Relaxed structures: P4/nmm BiOBr(001) on Pm-3m SrTiO3(100)

1 cell of BiOBr(001) on 1 of SrTiO3(100), with [010] along [010]; the film is strained by −0.6% and −0.6% in the plane and +1.5% along its normal. The learned potential PET-MAD placed the film on the substrate, for up to three pairs of terminations. DFT then relaxed up to 6 Å on each side of the interface, with the rest of the substrate held and the rest of the film rigid, and the same atoms of each slab alone.

The interface (6 Bi, 6 Br, 21 O, 5 Sr and 5 Ti atoms), relaxed in r2SCAN+rVV10:
43
Lattice="3.902 0 0 0 3.902 0 0 0 56" pbc="T T F"
O 1.989 0.035 6.609
O 0.046 1.979 6.615
Ti 1.89 1.905 6.703
Sr 3.867 3.886 8.443
O 1.97 1.957 8.543
O 1.979 0.001 10.494
Ti 1.908 1.948 10.511
O 0.022 1.952 10.494
Sr 0 0 12.433
O 1.951 1.951 12.433
O 1.951 0 14.384
O 0 1.951 14.384
Ti 1.951 1.951 14.384
Sr 0 0 16.335
O 1.951 1.951 16.335
O 1.951 0 18.286
O 0 1.951 18.286
Ti 1.951 1.951 18.286
Sr 0 0 20.195
O 1.951 1.951 20.222
O 1.95 0.001 22.186
Ti 1.952 1.951 22.24
O 3.902 1.952 22.186
Sr 0 0 23.935
O 1.951 1.952 24.14
Br 0.021 0.013 27.201
Bi 1.973 1.965 28.773
O 1.973 0.013 30.016
O 0.022 1.964 30.016
Bi 0.022 0.013 31.272
Br 1.973 1.964 32.829
Br 0.022 0.013 35.44
Bi 1.973 1.964 37.008
O 1.973 0.012 38.266
O 0.021 1.965 38.268
Bi 0.022 0.013 39.526
Br 1.973 1.964 41.095
Br 0.022 0.013 43.706
Bi 1.971 1.967 45.256
O 1.971 0.014 46.511
O 0.021 1.966 46.511
Bi 0.017 0.012 47.761
Br 1.971 1.966 49.367

The strained slab of P4/nmm BiOBr(001) alone (6 Bi, 6 Br and 6 O atoms), relaxed in r2SCAN+rVV10:
18
Lattice="3.902 0 0 0 3.902 0 0 0 35.84" pbc="T T F"
Br 0.024 0.017 6.826
Bi 1.974 1.966 8.419
O 1.974 0.016 9.668
O 0.023 1.967 9.668
Bi 0.023 0.016 10.918
Br 1.975 1.966 12.482
Br 0.024 0.015 15.093
Bi 1.975 1.966 16.661
O 1.975 0.014 17.919
O 0.023 1.967 17.921
Bi 0.024 0.015 19.179
Br 1.975 1.966 20.748
Br 0.024 0.015 23.359
Bi 1.973 1.968 24.909
O 1.973 0.016 26.164
O 0.022 1.968 26.164
Bi 0.019 0.014 27.414
Br 1.973 1.968 29.02

The interface (6 Bi, 6 Br, 21 O, 5 Sr and 5 Ti atoms), relaxed in r2SCAN+rVV10:
43
Lattice="3.902 0 0 0 3.902 0 0 0 56" pbc="T T F"
O 1.948 1.948 6.75
Sr 0.004 0.002 6.959
O 3.901 1.949 8.696
Ti 1.952 1.952 8.651
O 1.95 3.9 8.695
Sr 0.002 0.001 10.704
O 1.95 1.949 10.662
O 1.951 0 12.597
O 0 1.951 12.597
Ti 1.951 1.951 12.597
Sr 0 0 14.548
O 1.951 1.951 14.548
O 1.951 0 16.499
O 0 1.951 16.499
Ti 1.951 1.951 16.499
Sr 0 0 18.45
O 1.951 1.951 18.45
O 1.937 0.006 20.39
Ti 1.985 1.946 20.378
O 3.889 1.957 20.39
O 1.937 1.948 22.347
Sr 0.03 0.023 22.447
Ti 2.011 2.01 24.196
O 3.87 1.932 24.267
O 1.928 3.876 24.267
Br 1.943 1.969 27.136
Bi 3.9 0.028 28.676
O 1.947 0.031 29.928
O 0.001 1.975 29.928
Bi 1.951 1.981 31.179
Br 0.004 0.035 32.739
Br 1.955 1.986 35.35
Bi 0.004 0.035 36.918
O 1.954 0.036 38.178
O 0.004 1.985 38.177
Bi 1.955 1.986 39.436
Br 0.004 0.035 41.005
Br 1.955 1.986 43.617
Bi 0.002 0.038 45.167
O 1.954 0.037 46.421
O 0.003 1.987 46.422
Bi 1.95 1.985 47.672
Br 0.002 0.038 49.277
